Relaxed point defects in AgCuZnSnTe4 (I-4)

Each is one defect in a periodic cell, named by the atoms that it adds and removes. Nearby atoms may have rearranged, and its site needn't be the most stable one. Unless it was free, the lattice is the bulk crystal's, which may come from another functional.

One Zn vacancy (Ag6Cu6Sn6Te24Zn5), relaxed in r2SCAN+rVV10:
47
Lattice="3.0983 -9.2949 -6.2127 3.0983 9.2949 -6.2127 12.3933 24.7865 0" pbc="T T T"
Ag 18.507 24.859 -12.325
Te 13.977 16.898 -10.942
Te 7.722 4.401 -10.804
Sn 9.284 6.172 -9.399
Sn 15.515 24.81 -9.384
Sn 9.287 12.405 -9.333
Zn 12.395 15.483 -9.323
Sn 15.501 18.592 -9.296
Te 7.495 1.588 -7.831
Te 4.893 4.617 -7.825
Te 4.773 -1.528 -7.694
Te 7.62 7.714 -7.713
Te 10.989 10.869 -7.707
Te 7.584 13.918 -7.682
Te 13.802 13.952 -7.67
Te 11.022 17.052 -7.674
Te 13.818 26.314 -7.706
Te 13.817 20.117 -7.648
Cu 6.238 0.037 -6.269
Ag 9.223 3.019 -6.283
Ag 3.163 3.17 -6.295
Cu 6.14 6.175 -6.262
Ag 9.289 9.3 -6.209
Cu 6.165 12.431 -6.161
Cu 12.393 12.397 -6.211
Ag 9.303 15.486 -6.211
Cu 12.43 18.543 -6.151
Cu 12.407 24.778 -6.223
Ag 3.194 -3.155 -6.127
Te 4.666 1.413 -4.754
Te 7.722 4.799 -4.76
Te 7.739 17.22 -4.757
Te 4.667 7.608 -4.741
Te 7.706 10.967 -4.697
Te 10.839 13.765 -4.711
Te 10.872 20.03 -4.739
Te 13.928 23.364 -4.726
Te 13.935 29.563 -4.745
Te 13.977 17.298 -4.574
Zn 3.099 -0.001 -3.107
Zn 3.093 6.209 -3.111
Zn 9.274 12.371 -3.066
Zn 9.321 18.596 -3.122
Sn 6.154 9.3 -3.027
Sn 12.429 21.67 -3.035
Te 7.862 13.969 -1.474
Te 1.691 1.56 -1.449
